Relaxed structures from a DFT study of these cases:
- bis(ethylcyclopentadienyl)ruthenium adsorbed on a full inhibitor layer of aniline (bound by aniline → C6H6N* + ½ H2; 2.0 per nm²) on bare Co(0001)
- the reaction Ru(EtCp)2 → C14H17Ru* + H* (by C-H scission; Ru(EtCp)2 = bis(ethylcyclopentadienyl)ruthenium) at a full inhibitor layer of aniline (bound by aniline → C6H6N* + ½ H2; 2.0 per nm²) on bare Co(0001)
- the reaction Ru(EtCp)2 → Ru(EtCp)* + EtCp* (Ru(EtCp)2 = bis(ethylcyclopentadienyl)ruthenium) at a full inhibitor layer of aniline (bound by aniline → C6H6N* + ½ H2; 2.0 per nm²) on bare Co(0001)
- the reaction [C6H5N]H* + Ru(EtCp)2 → [C6H5N]Ru(EtCp)* + EtCpH (Ru(EtCp)2 = bis(ethylcyclopentadienyl)ruthenium) at a full inhibitor layer of aniline (bound by aniline → C6H6N* + ½ H2; 2.0 per nm²) on bare Co(0001)
- bis(ethylcyclopentadienyl)ruthenium adsorbed on a full inhibitor layer of aniline (bound by aniline → C6H6N* + ½ H2; 2.0 per nm²), less one molecule per cell, on bare Co(0001)
- the reaction Ru(EtCp)2 → C14H17Ru* + H* (by C-H scission; Ru(EtCp)2 = bis(ethylcyclopentadienyl)ruthenium) at a full inhibitor layer of aniline (bound by aniline → C6H6N* + ½ H2; 2.0 per nm²), less one molecule per cell, on bare Co(0001)
- the reaction Ru(EtCp)2 → Ru(EtCp)* + EtCp* (Ru(EtCp)2 = bis(ethylcyclopentadienyl)ruthenium) at a full inhibitor layer of aniline (bound by aniline → C6H6N* + ½ H2; 2.0 per nm²), less one molecule per cell, on bare Co(0001)
- the reaction [C6H5N]H* + Ru(EtCp)2 → [C6H5N]Ru(EtCp)* + EtCpH (Ru(EtCp)2 = bis(ethylcyclopentadienyl)ruthenium) at a full inhibitor layer of aniline (bound by aniline → C6H6N* + ½ H2; 2.0 per nm²), less one molecule per cell, on bare Co(0001)

They can include metastable forms and reference structures, such as a clean host or a free molecule. Learned potentials proposed many of the starting structures, and made any amorphous part.

A slab (C32Co112H36N3Ru, net moment 198.5 μB), relaxed in r2SCAN+rVV10 with the first 56 atoms held:
184
Lattice="13.0347 0 0 -6.5174 11.2884 0 0 0 27.5" pbc="T T F"
Co 3.724 0.537 6
Co 10.242 0.537 6
Co -0.466 1.344 6
Co 6.052 1.344 6
Co 1.862 2.15 6
Co 8.38 2.15 6
Co 4.19 2.957 6
Co 10.707 2.957 6
Co 0 3.763 6
Co 6.517 3.763 6
Co 2.328 4.569 6
Co 8.845 4.569 6
Co -1.862 5.375 6
Co 4.655 5.375 6
Co 0.465 6.182 6
Co 6.983 6.182 6
Co -3.724 6.988 6
Co 2.793 6.988 6
Co -1.397 7.794 6
Co 5.121 7.794 6
Co 0.931 8.601 6
Co 7.448 8.601 6
Co -3.259 9.407 6
Co 3.259 9.407 6
Co -0.931 10.213 6
Co 5.586 10.213 6
Co -5.121 11.02 6
Co 1.397 11.02 6
Co 5.121 0.269 8.001
Co 11.638 0.269 8.001
Co 0.931 1.075 8.001
Co 7.448 1.075 8.001
Co 3.259 1.881 8.001
Co 9.776 1.881 8.001
Co -0.931 2.688 8.001
Co 5.586 2.688 8.001
Co 1.397 3.494 8.001
Co 7.914 3.494 8.001
Co 3.724 4.3 8.001
Co 10.242 4.3 8.001
Co -0.465 5.107 8.001
Co 6.052 5.107 8.001
Co 1.862 5.913 8.001
Co 8.38 5.913 8.001
Co -2.328 6.719 8.001
Co 4.19 6.719 8.001
Co 0 7.526 8.001
Co 6.517 7.526 8.001
Co -4.19 8.332 8.001
Co 2.328 8.332 8.001
Co -1.862 9.138 8.001
Co 4.655 9.138 8.001
Co 0.466 9.945 8.001
Co 6.983 9.945 8.001
Co -3.724 10.751 8.001
Co 2.793 10.751 8.001
Co 3.736 0.544 10.041
Co -0.453 1.351 10.028
Co 8.375 2.131 10.036
Co 4.185 2.96 10.05
Co 10.697 2.971 10.042
Co 2.805 7.007 10.021
Co 5.128 7.795 10.023
Co -3.256 9.392 10.017
Co 5.595 10.21 10.039
Co 10.234 0.531 10.064
Co 6.056 1.342 10.073
Co 1.843 2.146 10.078
Co 0.019 3.8 10.061
Co 6.509 3.793 10.055
Co 2.353 4.582 10.073
Co 8.856 4.611 10.061
Co -1.841 5.36 10.074
Co 4.683 5.365 10.084
Co 0.453 6.186 10.124
Co 7 6.182 10.066
Co -3.726 7.007 10.088
Co -1.374 7.797 10.058
Co 0.917 8.59 10.056
Co 7.474 8.62 10.081
Co 3.238 9.443 10.069
Co -0.928 10.241 10.058
Co -5.139 11.019 10.061
Co 1.428 11.027 10.072
Co 11.65 0.275 11.946
Co -0.891 2.69 11.902
Co 7.965 3.448 11.883
Co 1.922 5.971 11.949
Co -2.309 6.711 11.937
Co 4.215 6.698 11.941
Co 6.504 7.532 11.936
Co -1.851 9.14 11.946
Co 4.611 9.119 11.919
Co 0.464 9.974 11.94
Co -3.721 10.73 11.89
Co 3.286 1.868 11.973
Co 9.799 1.897 11.99
Co 5.617 2.709 11.979
Co 1.474 3.472 12.024
Co 10.23 4.289 12.046
Co 2.305 8.357 11.957
Co 5.133 0.273 12.116
Co 0.93 1.035 12.073
Co 7.413 1.045 12.073
Co 3.792 4.253 12.084
Co 6.125 5.115 12.138
Co 8.412 5.975 12.093
Co -0.016 7.569 12.117
Co -4.192 8.386 12.098
Co 6.88 9.93 12.056
Co -0.479 5.071 12.155
Co 2.782 10.756 12.258
H 10.356 0.619 12.974
N 3.899 0.822 13.643
N 6.564 2.031 13.616
N 2.614 3.946 13.703
C 8.745 3.082 13.827
C 7.321 3.2 13.853
C 1.692 4.983 13.905
C -3.417 9.825 13.891
C -3.696 11.237 13.872
C 1.461 0.429 14.041
C 9.595 4.223 14.031
C 2.163 6.329 13.953
C 1.208 7.406 14.014
H 9.137 2.082 14.051
C 6.693 4.484 14.081
C 0.286 4.716 14.146
C 8.965 5.518 14.105
C 7.539 5.642 14.149
C -4.466 8.868 14.107
C 7.213 9.347 14.112
H -2.387 9.555 14.142
C -6.113 10.74 14.098
C -0.173 7.15 14.179
C 2.612 10.294 14.179
H 4.005 1.571 14.326
H 2.501 3.168 14.345
C -0.622 5.79 14.256
H 3.192 6.508 14.258
H 1.571 8.381 14.29
H 6.037 1.672 14.407
H 5.933 11.053 14.424
H 1.303 1.388 14.534
H 0.007 3.729 14.502
H 5.702 4.507 14.53
H -3.476 6.332 14.502
H 7.113 6.557 14.544
H 6.44 8.672 14.462
H 4.491 9.107 14.5
H 10.526 4.049 14.559
H -0.804 7.932 14.588
H -1.59 5.614 14.692
H -4.238 7.973 14.671
C 3.549 9.463 14.9
H 0.647 11.084 14.903
H 11.622 1.992 15.116
C 1.531 10.497 15.112
C 11.184 1.65 16.046
H 9.281 2.824 16.19
C 3.01 9.09 16.174
Ru 3.324 11.215 16.155
C 1.74 9.737 16.315
C 9.939 2.078 16.601
H 12.675 0.148 16.8
C 11.735 0.665 16.926
H 3.477 8.436 16.897
H -0.039 8.883 17.08
H 7.034 1.512 17.156
C 0.754 9.558 17.427
H 0.264 10.515 17.631
H 7.479 3.138 17.667
C 9.702 1.364 17.813
C 10.817 0.487 18.009
C 7.299 2.122 18.023
H 1.733 7.98 18.55
C 8.529 1.553 18.724
H 6.444 2.155 18.7
C 1.36 8.994 18.706
H 4.427 11.095 18.838
H 2.198 9.607 19.044
H 8.282 0.596 19.192
H 8.819 2.223 19.543
H 0.619 8.954 19.505

A slab (C32Co112H36N3Ru, net moment 200.1 μB), relaxed in r2SCAN+rVV10 with the first 56 atoms held:
184
Lattice="13.0347 0 0 -6.5174 11.2884 0 0 0 27.5" pbc="T T F"
Co 3.724 0.537 6
Co 10.242 0.537 6
Co -0.466 1.344 6
Co 6.052 1.344 6
Co 1.862 2.15 6
Co 8.38 2.15 6
Co 4.19 2.957 6
Co 10.707 2.957 6
Co 0 3.763 6
Co 6.517 3.763 6
Co 2.328 4.569 6
Co 8.845 4.569 6
Co -1.862 5.375 6
Co 4.655 5.375 6
Co 0.465 6.182 6
Co 6.983 6.182 6
Co -3.724 6.988 6
Co 2.793 6.988 6
Co -1.397 7.794 6
Co 5.121 7.794 6
Co 0.931 8.601 6
Co 7.448 8.601 6
Co -3.259 9.407 6
Co 3.259 9.407 6
Co -0.931 10.213 6
Co 5.586 10.213 6
Co -5.121 11.02 6
Co 1.397 11.02 6
Co 5.121 0.269 8.001
Co 11.638 0.269 8.001
Co 0.931 1.075 8.001
Co 7.448 1.075 8.001
Co 3.259 1.881 8.001
Co 9.776 1.881 8.001
Co -0.931 2.688 8.001
Co 5.586 2.688 8.001
Co 1.397 3.494 8.001
Co 7.914 3.494 8.001
Co 3.724 4.3 8.001
Co 10.242 4.3 8.001
Co -0.465 5.107 8.001
Co 6.052 5.107 8.001
Co 1.862 5.913 8.001
Co 8.38 5.913 8.001
Co -2.328 6.719 8.001
Co 4.19 6.719 8.001
Co 0 7.526 8.001
Co 6.517 7.526 8.001
Co -4.19 8.332 8.001
Co 2.328 8.332 8.001
Co -1.862 9.138 8.001
Co 4.655 9.138 8.001
Co 0.466 9.945 8.001
Co 6.983 9.945 8.001
Co -3.724 10.751 8.001
Co 2.793 10.751 8.001
Co 8.366 2.146 10.048
Co 1.843 2.163 10.032
Co 4.208 2.965 10.046
Co 10.705 2.968 10.021
Co 2.804 6.993 10.01
Co -1.374 7.809 10.033
Co 0.926 8.6 10.046
Co 7.448 8.601 10.031
Co -3.266 9.426 10.046
Co -0.929 10.243 10.042
Co 1.428 11.043 10.05
Co 3.732 0.518 10.072
Co 10.273 0.532 10.092
Co -0.475 1.337 10.06
Co 6.061 1.338 10.098
Co 0.015 3.801 10.08
Co 6.516 3.786 10.089
Co 2.349 4.573 10.074
Co 8.841 4.595 10.062
Co -1.833 5.373 10.063
Co 4.686 5.368 10.081
Co 0.446 6.197 10.119
Co 7.008 6.164 10.112
Co -3.72 6.98 10.054
Co 5.128 7.816 10.055
Co 3.26 9.409 10.06
Co 5.581 10.233 10.092
Co -5.1 11.02 10.052
Co 3.247 1.877 11.871
Co 9.811 1.907 11.919
Co -0.911 2.707 11.937
Co 1.911 5.951 11.931
Co -2.282 6.737 11.926
Co 4.185 6.725 11.927
Co -4.185 8.345 11.928
Co 2.296 8.335 11.941
Co -1.872 9.122 11.918
Co 0.461 9.983 11.909
Co 0.9 1.081 11.969
Co 5.607 2.659 12.018
Co 1.436 3.452 12.036
Co 7.99 3.483 11.954
Co 10.289 4.319 11.957
Co 6.515 7.539 11.955
Co 4.632 9.143 12.018
Co 7.028 9.937 11.957
Co 2.787 10.752 12.014
Co 5.091 0.2 12.133
Co 7.428 1.067 12.087
Co 3.742 4.234 12.087
Co 6.026 5.142 12.146
Co 8.454 5.95 12.138
Co 0 7.611 12.125
Co -3.734 10.753 12.128
Co 11.618 0.252 12.249
Co -0.459 5.11 12.182
H -6.38 11.247 12.992
N 3.774 0.2 13.735
N 6.56 1.944 13.695
N 2.537 4.046 13.72
C 4.138 10.566 13.725
C 7.007 3.265 13.912
C 1.699 5.154 13.916
C 2.271 6.467 13.908
H 3.612 1.186 13.956
C 8.413 3.515 13.967
C 1.398 7.617 13.988
C 6.086 4.362 14.147
C 8.89 4.873 14.069
C 0.286 4.993 14.196
C 6.573 5.685 14.243
C 7.986 5.958 14.207
H 3.32 6.577 14.187
C 0.004 7.455 14.205
H 1.848 8.576 14.24
H -2.936 8.864 14.246
H 8.782 0.47 14.267
H 9.073 2.702 14.26
C -0.537 6.134 14.297
H 5.925 1.58 14.4
H 2.355 3.284 14.369
H 9.926 5.01 14.362
H 5.719 9.065 14.36
H 5.07 4.131 14.453
C 2.969 10.977 14.523
H -0.051 4.041 14.582
H 5.91 6.464 14.604
H 8.341 6.91 14.586
H -0.577 8.29 14.574
C 4.767 9.537 14.568
H 0.366 1.752 14.655
H -1.54 6.034 14.694
C -2.58 10.853 14.972
C -2.687 9.463 15.122
H 11.158 3 15.476
C -0.162 1.563 15.582
Ru 11.256 0.094 15.687
C 2.871 10.209 15.726
C 3.994 9.327 15.75
H 4.251 1.411 16.042
C 11.669 2.211 16.008
C 4.204 0.326 16.125
H 0.858 9.802 16.248
H -2.597 7.786 16.446
C -2.501 8.864 16.36
H 8.617 2.198 16.539
H 4.234 8.632 16.542
H -5.486 11.201 16.507
C 0.179 0.575 16.551
C 1.737 10.279 16.702
H 7.971 0.037 16.846
H 9.386 3.734 16.926
C 11.257 1.631 17.251
C 9.011 2.803 17.357
C -2.126 11.009 17.359
C -2.212 9.625 17.489
C 12.215 0.613 17.572
H 2.192 8.545 17.923
H 8.186 3.059 18.023
C 2.029 9.618 18.042
C 10.106 2.056 18.109
H 4.602 0.337 18.226
H -2.072 9.152 18.453
H 2.923 10.044 18.503
H 5.668 11.273 18.451
H 9.685 1.173 18.6
H 1.19 9.751 18.727
H 10.491 2.694 18.915

A slab (C18Co112H18N3, net moment 199.9 μB), relaxed in r2SCAN+rVV10 with the first 56 atoms held:
151
Lattice="13.0347 0 0 -6.5174 11.2884 0 0 0 22.5" pbc="T T F"
Co 3.724 0.537 6
Co 10.242 0.537 6
Co -0.466 1.344 6
Co 6.052 1.344 6
Co 1.862 2.15 6
Co 8.38 2.15 6
Co 4.19 2.957 6
Co 10.707 2.957 6
Co 0 3.763 6
Co 6.517 3.763 6
Co 2.328 4.569 6
Co 8.845 4.569 6
Co -1.862 5.375 6
Co 4.655 5.375 6
Co 0.465 6.182 6
Co 6.983 6.182 6
Co -3.724 6.988 6
Co 2.793 6.988 6
Co -1.397 7.794 6
Co 5.121 7.794 6
Co 0.931 8.601 6
Co 7.448 8.601 6
Co -3.259 9.407 6
Co 3.259 9.407 6
Co -0.931 10.213 6
Co 5.586 10.213 6
Co -5.121 11.02 6
Co 1.397 11.02 6
Co 5.121 0.269 8.001
Co 11.638 0.269 8.001
Co 0.931 1.075 8.001
Co 7.448 1.075 8.001
Co 3.259 1.881 8.001
Co 9.776 1.881 8.001
Co -0.931 2.688 8.001
Co 5.586 2.688 8.001
Co 1.397 3.494 8.001
Co 7.914 3.494 8.001
Co 3.724 4.3 8.001
Co 10.242 4.3 8.001
Co -0.465 5.107 8.001
Co 6.052 5.107 8.001
Co 1.862 5.913 8.001
Co 8.38 5.913 8.001
Co -2.328 6.719 8.001
Co 4.19 6.719 8.001
Co 0 7.526 8.001
Co 6.517 7.526 8.001
Co -4.19 8.332 8.001
Co 2.328 8.332 8.001
Co -1.862 9.138 8.001
Co 4.655 9.138 8.001
Co 0.466 9.945 8.001
Co 6.983 9.945 8.001
Co -3.724 10.751 8.001
Co 2.793 10.751 8.001
Co 10.254 0.546 10.046
Co -0.461 1.352 10.042
Co 1.849 2.168 10.031
Co 4.208 2.966 10.048
Co 10.707 2.964 10.039
Co 2.807 7.003 10.022
Co -1.368 7.808 10.039
Co 7.448 8.599 10.048
Co -3.266 9.422 10.049
Co 3.266 9.415 10.047
Co -0.931 10.238 10.049
Co 5.595 10.224 10.046
Co 3.736 0.519 10.07
Co 6.064 1.335 10.112
Co 8.364 2.147 10.069
Co 0.016 3.803 10.083
Co 6.516 3.786 10.09
Co 2.35 4.581 10.078
Co 8.842 4.591 10.065
Co -1.834 5.37 10.067
Co 4.684 5.37 10.091
Co 0.449 6.2 10.119
Co 7.01 6.165 10.125
Co -3.718 6.979 10.06
Co 5.136 7.797 10.051
Co 0.935 8.604 10.064
Co -5.102 11.023 10.064
Co 1.408 11.045 10.054
Co 3.237 1.871 11.874
Co -0.916 2.699 11.949
Co 1.913 5.965 11.938
Co -2.285 6.736 11.929
Co 4.185 6.732 11.945
Co -4.193 8.347 11.94
Co -1.87 9.12 11.924
Co 0.463 9.986 11.931
Co 11.64 0.261 11.978
Co 0.894 1.068 11.954
Co 9.799 1.869 11.952
Co 5.597 2.654 12.013
Co 1.43 3.459 12.034
Co 7.985 3.476 11.966
Co 10.283 4.305 11.963
Co 6.507 7.542 11.989
Co 2.33 8.375 11.985
Co 4.66 9.159 11.964
Co 6.982 9.952 11.968
Co 2.791 10.765 11.964
Co 5.082 0.192 12.137
Co 7.439 1.054 12.149
Co 3.738 4.232 12.092
Co 6.024 5.135 12.143
Co 8.449 5.944 12.134
Co 0.014 7.617 12.131
Co -3.763 10.746 12.111
Co -0.463 5.112 12.168
N 3.744 0.187 13.707
N 6.503 1.95 13.693
N 2.517 4.037 13.717
H 3.576 1.171 13.937
C 6.977 3.261 13.916
C 1.675 5.139 13.919
C 2.251 6.451 13.928
C 8.387 3.477 13.986
C 1.383 7.603 14.023
C 6.079 4.379 14.145
C 8.894 4.824 14.072
C 0.258 4.977 14.187
C 6.597 5.69 14.241
C 8.016 5.93 14.206
H 3.298 6.548 14.215
C -0.012 7.443 14.216
H -2.97 8.849 14.221
H 9.022 2.644 14.278
H 2.329 3.264 14.349
C -0.56 6.122 14.286
H 1.833 8.56 14.288
H 5.906 1.572 14.422
H 9.934 4.938 14.358
H 5.06 4.168 14.454
H -0.09 4.018 14.557
H 5.955 6.489 14.597
H 8.389 6.874 14.584
H -0.594 8.274 14.591
H -1.568 6.027 14.67
C -2.611 10.836 14.948
C -2.723 9.449 15.097
H 4.233 1.394 16.013
C 4.17 0.311 16.098
C -2.551 8.852 16.337
H -2.647 7.774 16.425
C -2.178 10.997 17.335
C -2.272 9.615 17.466
H 4.543 0.325 18.203
H -2.142 9.144 18.432

A slab (C32Co112H36N3Ru, net moment 200.2 μB), relaxed in r2SCAN+rVV10 with the first 56 atoms held:
184
Lattice="13.0347 0 0 -6.5174 11.2884 0 0 0 27.5" pbc="T T F"
Co 3.724 0.537 6
Co 10.242 0.537 6
Co -0.466 1.344 6
Co 6.052 1.344 6
Co 1.862 2.15 6
Co 8.38 2.15 6
Co 4.19 2.957 6
Co 10.707 2.957 6
Co 0 3.763 6
Co 6.517 3.763 6
Co 2.328 4.569 6
Co 8.845 4.569 6
Co -1.862 5.375 6
Co 4.655 5.375 6
Co 0.465 6.182 6
Co 6.983 6.182 6
Co -3.724 6.988 6
Co 2.793 6.988 6
Co -1.397 7.794 6
Co 5.121 7.794 6
Co 0.931 8.601 6
Co 7.448 8.601 6
Co -3.259 9.407 6
Co 3.259 9.407 6
Co -0.931 10.213 6
Co 5.586 10.213 6
Co -5.121 11.02 6
Co 1.397 11.02 6
Co 5.121 0.269 8.001
Co 11.638 0.269 8.001
Co 0.931 1.075 8.001
Co 7.448 1.075 8.001
Co 3.259 1.881 8.001
Co 9.776 1.881 8.001
Co -0.931 2.688 8.001
Co 5.586 2.688 8.001
Co 1.397 3.494 8.001
Co 7.914 3.494 8.001
Co 3.724 4.3 8.001
Co 10.242 4.3 8.001
Co -0.465 5.107 8.001
Co 6.052 5.107 8.001
Co 1.862 5.913 8.001
Co 8.38 5.913 8.001
Co -2.328 6.719 8.001
Co 4.19 6.719 8.001
Co 0 7.526 8.001
Co 6.517 7.526 8.001
Co -4.19 8.332 8.001
Co 2.328 8.332 8.001
Co -1.862 9.138 8.001
Co 4.655 9.138 8.001
Co 0.466 9.945 8.001
Co 6.983 9.945 8.001
Co -3.724 10.751 8.001
Co 2.793 10.751 8.001
Co 3.725 0.525 10.04
Co 10.266 0.556 10.046
Co 10.696 2.976 10.046
Co 0.027 3.789 10.044
Co 0.466 6.211 10.05
Co 5.126 7.796 10.025
Co 7.449 8.637 10.045
Co -0.907 10.201 10.028
Co 6.06 1.345 10.079
Co -0.442 1.354 10.065
Co 8.374 2.127 10.072
Co 1.852 2.155 10.078
Co 4.187 2.954 10.053
Co 6.499 3.756 10.051
Co 2.341 4.575 10.051
Co 8.854 4.595 10.096
Co -1.866 5.364 10.064
Co 4.651 5.373 10.067
Co 7.003 6.177 10.05
Co -3.739 7 10.061
Co 2.808 7.029 10.057
Co -1.374 7.781 10.06
Co 0.948 8.576 10.108
Co -3.256 9.426 10.054
Co 3.249 9.413 10.053
Co 5.605 10.231 10.052
Co -5.106 11.05 10.146
Co 1.395 11.031 10.054
Co 5.109 0.204 11.927
Co 3.279 1.815 11.931
Co -0.922 2.739 11.905
Co 7.918 3.499 11.934
Co 1.886 5.951 11.91
Co -2.363 6.733 11.943
Co 6.504 7.527 11.903
Co -1.842 9.118 11.932
Co 4.666 9.167 11.922
Co 2.796 10.797 11.942
Co 11.653 0.289 11.985
Co 9.795 1.89 11.984
Co 5.591 2.638 12.05
Co -0.461 5.115 11.958
Co 6.049 5.115 11.968
Co 4.235 6.721 11.977
Co -4.199 8.362 11.957
Co 0.485 9.954 11.976
Co 7.399 1.043 12.128
Co 1.415 3.47 12.052
Co 3.754 4.221 12.056
Co 10.277 4.301 12.093
Co 8.36 5.968 12.132
Co -0.029 7.525 12.149
Co 2.381 8.403 12.137
Co 6.974 9.927 12.06
Co -3.682 10.729 12.109
Co 0.891 1.139 12.162
N 2.427 4.301 13.582
N 6.763 2.196 13.652
C 9.073 3.05 13.896
C 7.653 3.267 13.913
C 2.009 5.627 13.864
C 0.609 5.994 13.898
C 2.963 6.703 13.873
C 0.065 0.302 14.04
C 7.203 4.629 13.951
H 4.017 6.426 14.031
C -4.829 9.754 13.971
H 9.416 2.016 14.062
C 10.002 4.123 14.144
H 6.128 4.796 14.102
H -0.104 5.182 14.091
C 6.839 10.169 14.064
C 9.504 5.462 14.2
C 8.107 5.715 14.196
C 0.199 7.344 14.183
C 2.573 8.056 14.158
C 1.191 8.377 14.191
H -4.591 8.709 14.188
C -3.757 10.702 14.169
H 12.08 0.625 14.26
C 1.117 1.25 14.269
H 6.124 1.973 14.429
H 2.555 3.67 14.377
H -2.859 6.255 14.515
H 0.909 9.364 14.535
H 6.088 9.497 14.466
H -2.826 10.291 14.522
C 2.445 0.765 14.609
H 0.846 2.231 14.645
H -2.063 3.891 14.566
H 7.716 6.648 14.582
H -0.766 7.535 14.636
H 3.302 8.753 14.553
H -0.817 10.519 14.589
N 3.266 1.485 15.351
H 4.109 4.339 15.389
C -0.74 10.746 15.648
H 7.575 0.795 15.687
H 1.359 4.71 16.091
C 6.768 0.319 16.223
Ru 4.743 1.225 16.475
C 4.292 4.387 16.467
H 4.753 5.371 16.65
H -2.432 9.613 16.592
C -1.582 10.273 16.694
H 2.081 6.093 16.849
H 6.279 3.437 16.948
C 5.204 3.293 16.989
C 1.806 5.046 17.035
C 3.035 4.248 17.29
C 6.508 0.379 17.615
H -0.109 5.59 17.882
C -1.154 10.866 17.917
C 4.54 2.697 18.1
C 0.752 4.967 18.131
C 3.213 3.287 18.219
H 7.054 0.977 18.332
H 0.396 3.943 18.261
H 2.479 2.972 18.949
H 5.04 2.261 18.957
H 1.151 5.306 19.088
H -2.776 10.379 19.196
H -1.138 8.471 19.29
C -1.703 10.57 19.272
H 4.936 0.155 19.918
C -1.004 9.362 19.906
H 0.069 9.54 20.001
H -1.405 9.155 20.899

A slab (C25Co112H26N3Ru, net moment 199.3 μB), relaxed in r2SCAN+rVV10 with the first 56 atoms held:
167
Lattice="13.0347 0 0 -6.5174 11.2884 0 0 0 27.5" pbc="T T F"
Co 3.724 0.537 6
Co 10.242 0.537 6
Co -0.466 1.344 6
Co 6.052 1.344 6
Co 1.862 2.15 6
Co 8.38 2.15 6
Co 4.19 2.957 6
Co 10.707 2.957 6
Co 0 3.763 6
Co 6.517 3.763 6
Co 2.328 4.569 6
Co 8.845 4.569 6
Co -1.862 5.375 6
Co 4.655 5.375 6
Co 0.465 6.182 6
Co 6.983 6.182 6
Co -3.724 6.988 6
Co 2.793 6.988 6
Co -1.397 7.794 6
Co 5.121 7.794 6
Co 0.931 8.601 6
Co 7.448 8.601 6
Co -3.259 9.407 6
Co 3.259 9.407 6
Co -0.931 10.213 6
Co 5.586 10.213 6
Co -5.121 11.02 6
Co 1.397 11.02 6
Co 5.121 0.269 8.001
Co 11.638 0.269 8.001
Co 0.931 1.075 8.001
Co 7.448 1.075 8.001
Co 3.259 1.881 8.001
Co 9.776 1.881 8.001
Co -0.931 2.688 8.001
Co 5.586 2.688 8.001
Co 1.397 3.494 8.001
Co 7.914 3.494 8.001
Co 3.724 4.3 8.001
Co 10.242 4.3 8.001
Co -0.465 5.107 8.001
Co 6.052 5.107 8.001
Co 1.862 5.913 8.001
Co 8.38 5.913 8.001
Co -2.328 6.719 8.001
Co 4.19 6.719 8.001
Co 0 7.526 8.001
Co 6.517 7.526 8.001
Co -4.19 8.332 8.001
Co 2.328 8.332 8.001
Co -1.862 9.138 8.001
Co 4.655 9.138 8.001
Co 0.466 9.945 8.001
Co 6.983 9.945 8.001
Co -3.724 10.751 8.001
Co 2.793 10.751 8.001
Co 10.258 0.548 10.039
Co 8.394 2.152 10.024
Co 0.034 3.781 10.049
Co -1.868 5.362 10.045
Co 7.002 6.176 10.041
Co -3.749 6.999 10.043
Co -1.375 7.787 10.049
Co 5.119 7.795 10.023
Co 7.435 8.632 10.048
Co -3.258 9.415 10.007
Co 1.396 11.005 10.029
Co 3.731 0.549 10.091
Co 6.031 1.348 10.061
Co -0.445 1.36 10.05
Co 1.871 2.152 10.122
Co 4.192 2.95 10.093
Co 10.707 2.976 10.06
Co 6.518 3.755 10.061
Co 2.343 4.562 10.074
Co 8.865 4.59 10.105
Co 4.657 5.377 10.065
Co 0.489 6.21 10.07
Co 2.793 7.017 10.07
Co 0.936 8.583 10.112
Co 3.243 9.397 10.054
Co -0.923 10.231 10.062
Co 5.599 10.222 10.053
Co -5.146 11.035 10.114
Co 7.442 1.03 11.892
Co -0.914 2.714 11.918
Co -0.497 5.138 11.936
Co -2.395 6.721 11.916
Co 6.493 7.532 11.91
Co -4.22 8.363 11.935
Co -1.886 9.141 11.909
Co 4.66 9.167 11.93
Co -3.727 10.717 11.95
Co 2.817 10.775 11.933
Co 11.659 0.284 11.954
Co 9.8 1.88 11.978
Co 7.955 3.456 11.962
Co 3.814 4.286 12.033
Co 6.065 5.143 11.975
Co 1.914 5.932 11.985
Co 4.237 6.751 11.981
Co 0.463 9.962 12.004
Co 5.132 0.243 12.107
Co 0.9 1.115 12.117
Co 3.33 1.906 12.111
Co 5.655 2.678 12.068
Co 1.375 3.526 12.071
Co 10.297 4.303 12.125
Co 8.351 5.947 12.088
Co -0.097 7.537 12.124
Co 2.362 8.381 12.145
Co 6.945 9.891 12.154
N 4.121 0.929 13.674
N 1.991 4.603 13.676
N 6.592 2.376 13.848
C 2.887 0.31 13.897
C 7.348 4.726 13.867
C 9.01 2.916 13.985
C 7.638 3.315 13.955
H 2.926 4.351 14.03
C 1.667 5.92 13.951
C 0.271 6.291 13.953
C 2.669 6.966 14.013
C -3.757 10.17 13.973
C 1.688 1.125 14.083
H 6.933 1.436 14.076
H 6.305 5.009 14.067
C 8.373 5.699 14.127
C -0.115 7.649 14.149
C 0.896 8.668 14.073
C -5.071 9.577 14.112
C 0.414 0.524 14.186
H 9.24 1.867 14.191
C 10.057 3.889 14.181
C 9.737 5.267 14.193
H -0.429 5.486 14.188
H 3.702 6.681 14.225
C 2.283 8.33 14.19
C 6.798 10.378 14.201
H -2.883 9.599 14.278
H 0.598 9.689 14.316
H 1.832 2.144 14.41
H -0.418 1.117 14.55
H -2.555 5.98 14.534
H -1.096 7.898 14.533
H 7.906 8.551 14.456
H -2.018 3.551 14.555
H 8.095 6.642 14.577
H 2.985 9.055 14.582
H 5.888 9.944 14.596
Ru 4.664 2.612 14.672
H 4.024 5.34 15.802
H 2.142 3.425 16.102
C 4.208 4.307 16.055
C 3.207 3.288 16.219
C 5.465 3.745 16.378
H 6.416 4.256 16.358
H 2.238 0.701 16.555
C 3.854 2.086 16.629
C 5.26 2.366 16.714
H -2.695 11.253 16.698
C 3.21 0.804 17.042
H 6.022 1.662 17.016
C 3.037 0.736 18.561
H 2.409 1.555 18.916
H -3.947 11.084 18.857
H 4.001 0.813 19.068
